Relaxed crystal structures

Ag5Au3Si2 (P4/mmm), relaxed in r2SCAN:
{"group": "P4/mmm", "cell": {"a": 3.928, "c": 11.246}, "sites": [["Ag", "1a", 0, 0, 0], ["Ag", "4i", 0, 0.5, 0.1949], ["Au", "1c", 0.5, 0.5, 0], ["Au", "2g", 0, 0, 0.3808], ["Si", "2h", 0.5, 0.5, 0.3935]]}

Ag5Au3Si2 (Pmma), relaxed in r2SCAN:
{"group": "Pmma", "cell": {"a": 4.029, "b": 4.025, "c": 88.622}, "sites": [["Si", "2e", 0.25, 0, 0.0074], ["Si", "2f", 0.25, 0.5, 0.0222], ["Si", "2f", 0.75, 0.5, 0.037], ["Si", "2e", 0.75, 0, 0.0518], ["Si", "2e", 0.25, 0, 0.0666], ["Si", "2f", 0.25, 0.5, 0.0814], ["Si", "2f", 0.75, 0.5, 0.0962], ["Si", "2e", 0.75, 0, 0.1111], ["Au", "2e", 0.25, 0, 0.1268], ["Au", "2f", 0.75, 0.5, 0.1318], ["Ag", "2f", 0.25, 0.5, 0.1546], ["Ag", "2e", 0.75, 0, 0.1543], ["Au", "2e", 0.25, 0, 0.1784], ["Au", "2f", 0.75, 0.5, 0.1784], ["Ag", "2f", 0.25, 0.5, 0.2024], ["Ag", "2e", 0.75, 0, 0.2023], ["Au", "2e", 0.25, 0, 0.2263], ["Au", "2f", 0.75, 0.5, 0.2263], ["Ag", "2f", 0.25, 0.5, 0.2503], ["Ag", "2e", 0.75, 0, 0.2503], ["Au", "2e", 0.25, 0, 0.274], ["Ag", "2f", 0.75, 0.5, 0.274], ["Ag", "2f", 0.25, 0.5, 0.2978], ["Ag", "2e", 0.75, 0, 0.2978], ["Au", "2e", 0.25, 0, 0.3216], ["Ag", "2f", 0.75, 0.5, 0.3216], ["Ag", "2f", 0.25, 0.5, 0.3454], ["Ag", "2e", 0.75, 0, 0.3454], ["Au", "2e", 0.25, 0, 0.3692], ["Ag", "2f", 0.75, 0.5, 0.3692], ["Ag", "2f", 0.25, 0.5, 0.3929], ["Ag", "2e", 0.75, 0, 0.393], ["Au", "2e", 0.25, 0, 0.4168], ["Ag", "2f", 0.75, 0.5, 0.4167], ["Ag", "2f", 0.25, 0.5, 0.4405], ["Ag", "2e", 0.75, 0, 0.4406], ["Au", "2e", 0.25, 0, 0.4642], ["Ag", "2f", 0.75, 0.5, 0.4643], ["Ag", "2f", 0.25, 0.5, 0.4881], ["Au", "2e", 0.75, 0, 0.4881]]}

Ag5Au3Si2 (P21/m), relaxed in r2SCAN:
{"group": "P2_1/m", "cell": {"a": 6.606, "b": 3.957, "c": 55.032, "beta": 92.31}, "sites": [["Si", "2e", 0.2567, 0.25, 0.0207], ["Si", "2e", 0.7577, 0.75, 0.0222], ["Si", "2e", 0.4214, 0.75, 0.0351], ["Si", "2e", 0.9283, 0.25, 0.0357], ["Si", "2e", 0.4362, 0.75, 0.0782], ["Si", "2e", 0.9486, 0.25, 0.0789], ["Si", "2e", 0.61, 0.25, 0.0913], ["Si", "2e", 0.1098, 0.75, 0.095], ["Au", "2e", 0.8193, 0.75, 0.1242], ["Au", "2e", 0.525, 0.25, 0.1338], ["Au", "2e", 0.2254, 0.75, 0.1402], ["Ag", "2e", 0.94, 0.25, 0.1581], ["Ag", "2e", 0.6256, 0.75, 0.1702], ["Ag", "2e", 0.3339, 0.25, 0.1802], ["Ag", "2e", 1.0421, 0.75, 0.1931], ["Au", "2e", 0.7473, 0.25, 0.2055], ["Au", "2e", 0.4464, 0.75, 0.2174], ["Ag", "2e", 0.1542, 0.25, 0.2291], ["Ag", "2e", 0.8591, 0.75, 0.2414], ["Ag", "2e", 0.5628, 0.25, 0.2533], ["Ag", "2e", 0.2664, 0.75, 0.2652], ["Au", "2e", 0.9724, 0.25, 0.2774], ["Au", "2e", 0.6739, 0.75, 0.2897], ["Ag", "2e", 0.3797, 0.25, 0.3013], ["Ag", "2e", 0.085, 0.75, 0.3134], ["Ag", "2e", 0.7877, 0.25, 0.3256], ["Ag", "2e", 0.4917, 0.75, 0.3376], ["Au", "2e", 0.1975, 0.25, 0.3495], ["Au", "2e", 0.8991, 0.75, 0.3617], ["Ag", "2e", 0.6051, 0.25, 0.3737], ["Ag", "2e", 0.3098, 0.75, 0.3857], ["Ag", "2e", 1.0131, 0.25, 0.3978], ["Ag", "2e", 0.7178, 0.75, 0.4098], ["Au", "2e", 0.4234, 0.25, 0.4217], ["Au", "2e", 0.125, 0.75, 0.4339], ["Ag", "2e", 0.8311, 0.25, 0.4459], ["Ag", "2e", 0.5356, 0.75, 0.4578], ["Ag", "2e", 0.2391, 0.25, 0.47], ["Ag", "2e", 0.9435, 0.75, 0.482], ["Au", "2e", 0.6491, 0.25, 0.4939]]}

Ag5Au3Si2 (Cm), relaxed in r2SCAN:
{"group": "Cm", "cell": {"a": 7.605, "b": 8.309, "c": 5.713, "beta": 90.86}, "sites": [["Ag", "2a", 0, 0, 0], ["Ag", "4b", 0.1992, 0.293, 0.8187], ["Ag", "4b", 0.2073, 0.2096, 0.3169], ["Au", "2a", 0.3914, 0, 0.9912], ["Au", "2a", 0.4985, 0, 0.4945], ["Au", "2a", 0.898, 0, 0.4945], ["Si", "2a", 0.1968, 0, 0.6477], ["Si", "2a", 0.6919, 0, 0.1528]]}

Ag5Au3Si2 (Imma), relaxed in r2SCAN:
{"group": "Imma", "cell": {"a": 4.017, "b": 4.033, "c": 177.575}, "sites": [["Ag", "4e", 0, 0.25, 0.0773], ["Ag", "4e", 0, 0.25, 0.1012], ["Ag", "4e", 0, 0.25, 0.1251], ["Ag", "4e", 0, 0.25, 0.1489], ["Ag", "4e", 0, 0.25, 0.1726], ["Ag", "4e", 0, 0.25, 0.1964], ["Ag", "4e", 0, 0.25, 0.2202], ["Ag", "4e", 0, 0.25, 0.2441], ["Ag", "4e", 0, 0.25, 0.5771], ["Ag", "4e", 0, 0.25, 0.6011], ["Ag", "4e", 0, 0.25, 0.6251], ["Ag", "4e", 0, 0.25, 0.6489], ["Ag", "4e", 0, 0.25, 0.6727], ["Ag", "4e", 0, 0.25, 0.6964], ["Ag", "4e", 0, 0.25, 0.7202], ["Ag", "4e", 0, 0.25, 0.7679], ["Ag", "4e", 0, 0.25, 0.7917], ["Ag", "4e", 0, 0.25, 0.8155], ["Ag", "4e", 0, 0.25, 0.8392], ["Ag", "4e", 0, 0.25, 0.863], ["Au", "4e", 0, 0.25, 0.268], ["Au", "4e", 0, 0.25, 0.2917], ["Au", "4e", 0, 0.25, 0.3155], ["Au", "4e", 0, 0.25, 0.3392], ["Au", "4e", 0, 0.25, 0.363], ["Au", "4e", 0, 0.25, 0.3869], ["Au", "4e", 0, 0.25, 0.4108], ["Au", "4e", 0, 0.25, 0.4367], ["Au", "4e", 0, 0.25, 0.744], ["Au", "4e", 0, 0.25, 0.8869], ["Au", "4e", 0, 0.25, 0.9109], ["Au", "4e", 0, 0.25, 0.9341], ["Si", "4e", 0, 0.25, 0.0111], ["Si", "4e", 0, 0.25, 0.0407], ["Si", "4e", 0, 0.25, 0.4667], ["Si", "4e", 0, 0.25, 0.4963], ["Si", "4e", 0, 0.25, 0.5259], ["Si", "4e", 0, 0.25, 0.5555], ["Si", "4e", 0, 0.25, 0.952], ["Si", "4e", 0, 0.25, 0.9815]]}

Ag5Au3Si2 (Pmma), no spin, relaxed in r2SCAN:
{"group": "Pmma", "cell": {"a": 4.022, "b": 4.032, "c": 44.331}, "sites": [["Si", "2e", 0.25, 0, 0.0148], ["Si", "2f", 0.25, 0.5, 0.0444], ["Si", "2f", 0.75, 0.5, 0.0739], ["Si", "2e", 0.75, 0, 0.1036], ["Au", "2e", 0.25, 0, 0.1355], ["Ag", "2f", 0.75, 0.5, 0.1446], ["Ag", "2f", 0.25, 0.5, 0.1903], ["Au", "2e", 0.75, 0, 0.1895], ["Ag", "2e", 0.25, 0, 0.2373], ["Ag", "2f", 0.75, 0.5, 0.2374], ["Au", "2f", 0.25, 0.5, 0.2854], ["Au", "2e", 0.75, 0, 0.2852], ["Ag", "2e", 0.25, 0, 0.3332], ["Ag", "2f", 0.75, 0.5, 0.3332], ["Ag", "2f", 0.25, 0.5, 0.3808], ["Au", "2e", 0.75, 0, 0.3809], ["Ag", "2e", 0.25, 0, 0.4285], ["Ag", "2f", 0.75, 0.5, 0.4285], ["Ag", "2f", 0.25, 0.5, 0.4761], ["Au", "2e", 0.75, 0, 0.4759]]}

Ag5Au3Si2 (Cmcm), relaxed in r2SCAN:
{"group": "Cmcm", "cell": {"a": 4.168, "b": 88.061, "c": 3.967}, "sites": [["Ag", "4c", 0, 0.0845, 0.25], ["Ag", "4c", 0, 0.1316, 0.25], ["Ag", "4c", 0, 0.1789, 0.25], ["Ag", "4c", 0, 0.2263, 0.25], ["Ag", "4c", 0, 0.6552, 0.25], ["Ag", "4c", 0, 0.7026, 0.25], ["Ag", "4c", 0, 0.75, 0.25], ["Ag", "4c", 0, 0.7974, 0.25], ["Ag", "4c", 0, 0.8448, 0.25], ["Ag", "4c", 0, 0.892, 0.25], ["Au", "4c", 0, 0.0514, 0.25], ["Au", "4c", 0, 0.2737, 0.25], ["Au", "4c", 0, 0.3211, 0.25], ["Au", "4c", 0, 0.3685, 0.25], ["Au", "4c", 0, 0.4176, 0.25], ["Au", "4c", 0, 0.6074, 0.25], ["Si", "4c", 0, 0.4781, 0.25], ["Si", "4c", 0, 0.5366, 0.25], ["Si", "4c", 0, 0.5659, 0.25], ["Si", "4c", 0, 0.9924, 0.25]]}

Ag5Au3Si2 (Cmcm), no spin, relaxed in r2SCAN:
{"group": "Cmcm", "cell": {"a": 4.102, "b": 177.032, "c": 3.989}, "sites": [["Si", "4c", 0, 0.9963, 0.25], ["Si", "4c", 0, 0.489, 0.25], ["Si", "4c", 0, 0.5185, 0.25], ["Si", "4c", 0, 0.0258, 0.25], ["Si", "4c", 0, 0.9667, 0.25], ["Si", "4c", 0, 0.4594, 0.25], ["Si", "4c", 0, 0.5479, 0.25], ["Si", "4c", 0, 0.5626, 0.25], ["Au", "4c", 0, 0.0553, 0.25], ["Au", "4c", 0, 0.4292, 0.25], ["Ag", "4c", 0, 0.0719, 0.25], ["Au", "4c", 0, 0.5834, 0.25], ["Ag", "4c", 0, 0.9163, 0.25], ["Ag", "4c", 0, 0.0955, 0.25], ["Au", "4c", 0, 0.4045, 0.25], ["Ag", "4c", 0, 0.6073, 0.25], ["Ag", "4c", 0, 0.8927, 0.25], ["Ag", "4c", 0, 0.1192, 0.25], ["Au", "4c", 0, 0.3808, 0.25], ["Ag", "4c", 0, 0.631, 0.25], ["Ag", "4c", 0, 0.8689, 0.25], ["Au", "4c", 0, 0.143, 0.25], ["Au", "4c", 0, 0.357, 0.25], ["Ag", "4c", 0, 0.6549, 0.25], ["Ag", "4c", 0, 0.845, 0.25], ["Ag", "4c", 0, 0.1668, 0.25], ["Au", "4c", 0, 0.3332, 0.25], ["Ag", "4c", 0, 0.6787, 0.25], ["Ag", "4c", 0, 0.8213, 0.25], ["Au", "4c", 0, 0.1906, 0.25], ["Au", "4c", 0, 0.3094, 0.25], ["Ag", "4c", 0, 0.7025, 0.25], ["Ag", "4c", 0, 0.7974, 0.25], ["Ag", "4c", 0, 0.2144, 0.25], ["Au", "4c", 0, 0.2856, 0.25], ["Ag", "4c", 0, 0.7263, 0.25], ["Ag", "4c", 0, 0.7737, 0.25], ["Ag", "4c", 0, 0.2382, 0.25], ["Au", "4c", 0, 0.2619, 0.25], ["Ag", "4c", 0, 0.75, 0.25]]}
